Relaxed structures from a DFT study of the etch step (*NH)3SiF + HF(g) + H2O(g) → (*NH)2SiF2 + *NH2 + H2O(g) (HF breaking the Si-N back bond, with H2O as the proton's relay; NH in place of three of the site's O neighbours) on α-cristobalite SiO2(101) with 4.9 single silanols per nm²

They can include metastable forms and reference structures, such as a clean host or a free molecule. Learned potentials proposed many of the starting structures, and made any amorphous part.

A slab (F2H21N3O61Si32), relaxed in r2SCAN+rVV10 with the first 40 atoms held:
119
Lattice="12.8567 0 0 -2.0524 12.6918 0 0 0 25" pbc="T T F"
H 7.08 2.814 6
H 3.353 5.987 6
H -0.375 9.16 6
H 8.755 12.333 6
H 1.73 0.184 6.474
H 10.859 3.357 6.474
H 7.132 6.53 6.474
H 3.405 9.703 6.474
O 5.86 1.102 7.332
O 2.133 4.275 7.332
O 11.262 7.448 7.332
O 7.535 10.621 7.332
Si 6.589 2.542 7.355
Si 2.862 5.715 7.355
Si -0.866 8.888 7.355
Si 8.264 12.061 7.355
Si 2.254 0.295 7.843
O 9.267 0.518 7.774
Si 11.383 3.467 7.843
O 5.539 3.691 7.774
Si 7.656 6.64 7.843
O 1.812 6.864 7.774
Si 3.929 9.813 7.843
O 10.941 10.037 7.774
O 0 2.816 7.898
O 9.129 5.989 7.898
O 5.402 9.162 7.898
O 1.675 12.335 7.898
Si 5.232 0.017 8.345
O 2.383 1.84 8.29
Si 1.505 3.19 8.345
O 11.512 5.013 8.29
Si 10.634 6.363 8.345
O 7.785 8.186 8.29
Si 6.907 9.536 8.345
O 4.058 11.358 8.29
O 7.806 2.577 8.414
O 4.078 5.75 8.414
O 0.351 8.923 8.414
O 9.481 12.096 8.414
Si 5.371 4.893 8.844
Si 1.65 8.063 8.849
Si 10.78 11.239 8.846
Si 9.103 1.717 8.857
O 10.406 2.675 8.866
O 6.684 5.837 8.866
O 2.954 9.025 8.871
O -0.773 12.192 8.864
O 5.245 0.633 9.842
O 1.548 3.895 9.791
O 10.667 6.973 9.839
O 6.954 10.143 9.838
O 5.115 4.309 10.325
O 1.46 7.465 10.332
O 10.578 10.662 10.339
O 8.927 1.145 10.365
O 0.242 2.164 11.2
Si 0.935 3.625 11.25
O 5.679 8.328 11.234
Si 4.61 0.423 11.32
Si 10.076 6.767 11.322
Si 6.307 9.826 11.287
O 1.851 11.645 11.29
O 9.259 5.368 11.373
H 4.174 10.655 11.359
O 3.522 1.58 11.645
O -0.132 4.771 11.632
O 9.072 7.989 11.653
N 5.091 10.938 11.692
O 7.188 3.772 11.846
Si 5.71 4.42 11.82
Si 2.022 7.65 11.841
Si -1.699 10.864 11.837
Si 9.522 1.307 11.863
O 11.035 0.767 12.008
O 3.493 6.998 11.974
O -0.255 10.166 11.982
O 2.165 9.221 12.201
O -1.509 12.423 12.202
Si 12.576 1.115 12.316
O 9.565 2.878 12.286
O 2.12 3.686 12.342
Si 8.665 4.212 12.325
O 5.865 5.952 12.306
Si 5.025 7.338 12.347
O 11.258 6.786 12.419
O 7.482 9.926 12.407
Si 1.267 10.561 12.353
N 5.81 0.502 12.526
Si 3.364 2.753 12.765
O 4.738 3.61 12.823
Si -0.283 5.904 12.791
O 0.993 6.896 12.826
Si 8.848 9.138 12.769
O 10.102 10.154 12.845
Si 5.082 12.187 12.84
N 8.616 0.361 12.974
H 5.6 1.111 13.314
H 7.202 12.572 13.602
O -0.114 1.775 13.794
O 5.062 7.997 13.822
O 8.644 4.691 13.891
O 1.286 11.134 13.865
H 8.401 5.601 14.088
H 0.771 1.746 14.186
O 2.982 2.156 14.218
O -0.478 5.231 14.243
H 5.888 8.326 14.186
O 8.601 8.443 14.225
H -0.493 4.271 14.303
H 2.125 11.31 14.297
F 4.92 11.587 14.315
H 8.117 1.699 14.401
H 3.723 1.928 14.801
H 7.979 3.181 14.865
H 9.324 8.464 14.855
O 7.738 2.269 15.1
H 6.36 1.942 15.241
F 5.42 1.594 15.261

A slab (F2H21N3O61Si32), relaxed in r2SCAN+rVV10 with the first 40 atoms held:
119
Lattice="12.8567 0 0 -2.0524 12.6918 0 0 0 25" pbc="T T F"
H 7.08 2.814 6
H 3.353 5.987 6
H -0.375 9.16 6
H 8.755 12.333 6
H 1.73 0.184 6.474
H 10.859 3.357 6.474
H 7.132 6.53 6.474
H 3.405 9.703 6.474
O 5.86 1.102 7.332
O 2.133 4.275 7.332
O 11.262 7.448 7.332
O 7.535 10.621 7.332
Si 6.589 2.542 7.355
Si 2.862 5.715 7.355
Si -0.866 8.888 7.355
Si 8.264 12.061 7.355
Si 2.254 0.295 7.843
O 9.267 0.518 7.774
Si 11.383 3.467 7.843
O 5.539 3.691 7.774
Si 7.656 6.64 7.843
O 1.812 6.864 7.774
Si 3.929 9.813 7.843
O 10.941 10.037 7.774
O 0 2.816 7.898
O 9.129 5.989 7.898
O 5.402 9.162 7.898
O 1.675 12.335 7.898
Si 5.232 0.017 8.345
O 2.383 1.84 8.29
Si 1.505 3.19 8.345
O 11.512 5.013 8.29
Si 10.634 6.363 8.345
O 7.785 8.186 8.29
Si 6.907 9.536 8.345
O 4.058 11.358 8.29
O 7.806 2.577 8.414
O 4.078 5.75 8.414
O 0.351 8.923 8.414
O 9.481 12.096 8.414
Si 5.376 4.892 8.848
Si 10.78 11.241 8.845
Si 9.102 1.714 8.855
O 10.407 2.671 8.865
O 6.683 5.842 8.865
Si 1.648 8.063 8.852
O 2.952 9.025 8.874
O -0.771 12.192 8.865
O 5.222 0.637 9.833
O 1.587 3.89 9.793
O 10.649 6.985 9.834
O 6.927 10.168 9.83
O 8.908 1.111 10.344
O 5.172 4.311 10.343
O 1.453 7.485 10.349
O 10.588 10.669 10.34
O 0.321 2.146 11.215
O 5.709 8.326 11.214
Si 4.676 0.428 11.34
Si 0.996 3.611 11.257
Si 10.084 6.755 11.329
Si 6.342 9.826 11.3
O 9.34 5.325 11.387
H 4.197 10.668 11.392
O 1.997 11.62 11.412
O -0.083 4.742 11.637
O 3.542 1.548 11.651
O 9.073 7.952 11.705
Si 9.572 1.269 11.814
Si 5.782 4.417 11.838
Si -1.675 10.842 11.833
N 5.103 10.885 11.797
O 11.091 0.715 11.855
O 7.258 3.773 11.896
O 3.528 6.999 11.932
Si 2.04 7.612 11.852
O -0.206 10.168 11.927
O 9.671 2.841 12.205
O -1.472 12.395 12.244
Si 12.597 1.078 12.28
O 5.875 5.944 12.342
Si 5.063 7.335 12.324
O 2.154 9.164 12.31
O 2.184 3.678 12.355
Si 8.763 4.171 12.362
O 11.319 6.805 12.374
O 7.542 9.94 12.376
Si 1.297 10.537 12.39
N 5.932 0.597 12.469
H 6.113 1.542 12.797
Si 3.428 2.733 12.754
O 4.814 3.557 12.817
Si -0.274 5.886 12.772
Si 8.875 9.125 12.811
O 10.163 10.107 12.843
Si 5.151 12.226 12.845
N 8.693 0.332 12.924
O 1.06 6.8 12.85
H 9.189 0.18 13.794
O -0.072 1.672 13.79
O 5.234 7.966 13.814
O 8.841 4.746 13.877
O 1.366 11.183 13.88
H -0.384 2.566 13.976
H 4.913 8.86 13.966
O -0.551 5.152 14.197
O 3.204 2.133 14.256
O 8.726 8.548 14.312
H 2.324 1.781 14.437
F 4.929 11.693 14.355
H 8.356 4.201 14.515
H 11.409 5.245 14.537
H 7.932 8.044 14.51
H 0.994 10.685 14.61
F 7.331 2.676 14.839
H 4.65 1.521 15.19
H 6.572 2.14 15.192
H 5.687 0.376 15.28
O 5.492 1.263 15.611

A slab (F2H19N3O60Si32), relaxed in r2SCAN+rVV10 with the first 40 atoms held:
116
Lattice="12.8567 0 0 -2.0524 12.6918 0 0 0 25" pbc="T T F"
H 7.08 2.814 6
H 3.353 5.987 6
H -0.375 9.16 6
H 8.755 12.333 6
H 1.73 0.184 6.474
H 10.859 3.357 6.474
H 7.132 6.53 6.474
H 3.405 9.703 6.474
O 5.86 1.102 7.332
O 2.133 4.275 7.332
O 11.262 7.448 7.332
O 7.535 10.621 7.332
Si 6.589 2.542 7.355
Si 2.862 5.715 7.355
Si -0.866 8.888 7.355
Si 8.264 12.061 7.355
Si 2.254 0.295 7.843
O 9.267 0.518 7.774
Si 11.383 3.467 7.843
O 5.539 3.691 7.774
Si 7.656 6.64 7.843
O 1.812 6.864 7.774
Si 3.929 9.813 7.843
O 10.941 10.037 7.774
O 0 2.816 7.898
O 9.129 5.989 7.898
O 5.402 9.162 7.898
O 1.675 12.335 7.898
Si 5.232 0.017 8.345
O 2.383 1.84 8.29
Si 1.505 3.19 8.345
O 11.512 5.013 8.29
Si 10.634 6.363 8.345
O 7.785 8.186 8.29
Si 6.907 9.536 8.345
O 4.058 11.358 8.29
O 7.806 2.577 8.414
O 4.078 5.75 8.414
O 0.351 8.923 8.414
O 9.481 12.096 8.414
Si 5.376 4.893 8.849
Si 10.782 11.24 8.848
Si 9.102 1.715 8.859
O 10.407 2.67 8.865
O 6.68 5.845 8.866
Si 1.648 8.064 8.851
O 2.952 9.025 8.871
O -0.771 12.194 8.861
O 5.274 0.615 9.847
O 1.546 3.895 9.792
O 10.605 6.989 9.835
O 6.982 10.12 9.838
O 8.881 1.12 10.347
O 5.165 4.312 10.343
O 1.444 7.492 10.346
O 10.618 10.673 10.347
H 5.09 11.841 10.814
O 0.131 2.209 11.16
Si 0.852 3.653 11.218
H 4.062 10.622 11.24
Si 4.621 0.499 11.326
O 9.145 5.398 11.339
Si 9.95 6.808 11.303
Si 6.243 9.897 11.263
O 5.574 8.418 11.351
N 4.976 11.026 11.406
O 1.925 11.705 11.427
O 3.464 1.639 11.488
O -0.19 4.834 11.549
O 8.977 8.054 11.639
Si 9.444 1.32 11.868
Si 5.649 4.465 11.878
Si 1.935 7.672 11.877
Si -1.735 10.92 11.866
O 10.955 0.758 11.974
O 7.114 3.83 12.089
O 3.4 7.024 12.075
O -0.261 10.298 12.092
O 9.507 2.907 12.185
O -1.571 12.493 12.208
Si 12.474 1.162 12.289
O 5.746 5.996 12.346
O 2.095 9.237 12.266
O 2.004 3.692 12.357
Si 8.649 4.261 12.392
O 11.146 6.814 12.394
Si 4.939 7.388 12.414
O 7.416 10.052 12.377
Si 1.274 10.621 12.449
N 5.745 0.871 12.553
Si 3.256 2.731 12.676
Si -0.408 5.925 12.736
H 5.68 1.864 12.772
O 4.604 3.63 12.804
O 0.88 6.909 12.833
Si 8.759 9.212 12.767
O 10.043 10.199 12.823
N 8.568 0.361 12.967
H 7.076 12.254 13.253
Si 6.985 0.302 13.564
O -0.217 1.867 13.751
O 8.747 4.812 13.907
O 5.14 8.077 13.874
O 1.399 11.187 13.969
H 0.669 1.805 14.135
O 2.858 1.997 14.075
O -0.714 5.163 14.135
H -0.466 4.234 14.204
O 8.595 8.59 14.249
F 4.599 11.587 14.221
H 3.317 1.185 14.312
H 9.612 5.056 14.253
H 2.274 11.123 14.366
H 7.731 8.232 14.469
H 4.715 7.676 14.635
F 6.888 1.312 14.793

A slab (F2H19N3O60Si32), relaxed in r2SCAN+rVV10 with the first 40 atoms held:
116
Lattice="12.8567 0 0 -2.0524 12.6918 0 0 0 25" pbc="T T F"
H 7.08 2.814 6
H 3.353 5.987 6
H -0.375 9.16 6
H 8.755 12.333 6
H 1.73 0.184 6.474
H 10.859 3.357 6.474
H 7.132 6.53 6.474
H 3.405 9.703 6.474
O 5.86 1.102 7.332
O 2.133 4.275 7.332
O 11.262 7.448 7.332
O 7.535 10.621 7.332
Si 6.589 2.542 7.355
Si 2.862 5.715 7.355
Si -0.866 8.888 7.355
Si 8.264 12.061 7.355
Si 2.254 0.295 7.843
O 9.267 0.518 7.774
Si 11.383 3.467 7.843
O 5.539 3.691 7.774
Si 7.656 6.64 7.843
O 1.812 6.864 7.774
Si 3.929 9.813 7.843
O 10.941 10.037 7.774
O 0 2.816 7.898
O 9.129 5.989 7.898
O 5.402 9.162 7.898
O 1.675 12.335 7.898
Si 5.232 0.017 8.345
O 2.383 1.84 8.29
Si 1.505 3.19 8.345
O 11.512 5.013 8.29
Si 10.634 6.363 8.345
O 7.785 8.186 8.29
Si 6.907 9.536 8.345
O 4.058 11.358 8.29
O 7.806 2.577 8.414
O 4.078 5.75 8.414
O 0.351 8.923 8.414
O 9.481 12.096 8.414
Si 9.1 1.713 8.871
O 10.41 2.662 8.869
Si 5.375 4.894 8.851
O 6.684 5.839 8.864
Si 1.649 8.064 8.853
O 2.95 9.031 8.87
Si 10.781 11.239 8.853
O -0.769 12.192 8.864
O 5.192 0.669 9.814
O 1.6 3.865 9.802
O 10.705 6.995 9.827
O 6.91 10.196 9.811
O 1.472 7.487 10.349
O 8.854 1.177 10.396
O 5.169 4.322 10.351
O 10.606 10.683 10.356
O 0.378 2.07 11.215
O 5.813 8.295 11.207
Si 4.758 0.419 11.342
Si 1.047 3.536 11.272
O 9.381 5.278 11.274
Si 10.152 6.699 11.312
Si 6.394 9.818 11.299
H 4.305 10.807 11.342
H 6.911 1.121 11.412
O 2.205 11.593 11.513
O -0.048 4.642 11.68
O 9.127 7.86 11.735
O 11.054 0.741 11.82
O 3.637 1.447 11.848
Si 5.788 4.43 11.844
Si 2.083 7.607 11.847
Si -1.637 10.834 11.85
Si 9.538 1.292 11.886
O 7.273 3.791 11.861
O 3.582 7.015 11.897
O -0.121 10.273 11.873
N 5.172 10.849 11.862
N 6.303 0.739 12.138
Si 12.556 1.073 12.3
O 9.653 2.863 12.299
O 2.251 3.611 12.345
Si 8.773 4.212 12.332
Si 5.108 7.358 12.33
O 2.176 9.145 12.33
O 7.667 9.948 12.286
O -1.549 12.373 12.331
O 5.895 5.944 12.378
O 11.368 6.708 12.379
Si 1.364 10.537 12.445
H 6.228 1.469 12.845
O 4.865 3.547 12.838
Si -0.201 5.817 12.779
O 1.113 6.758 12.822
Si 8.928 9.074 12.786
O 10.268 9.983 12.837
Si 3.482 2.714 12.869
N 8.705 0.386 13.069
Si 5.31 11.984 13.149
H 9.382 0.112 13.775
O -0.187 1.72 13.787
O 8.821 4.807 13.838
O 5.245 8.019 13.803
H 12.365 2.623 13.94
H 5.154 8.974 13.908
H 8.464 5.685 14.005
O 1.261 11.092 13.954
F 3.987 12.1 14.112
O -0.422 5.038 14.188
O 8.637 8.432 14.248
F 6.025 10.985 14.26
O 3.272 2.213 14.385
H 2.074 11.419 14.356
H 2.428 1.808 14.608
H 7.835 8.723 14.691
H -0.83 5.498 14.924
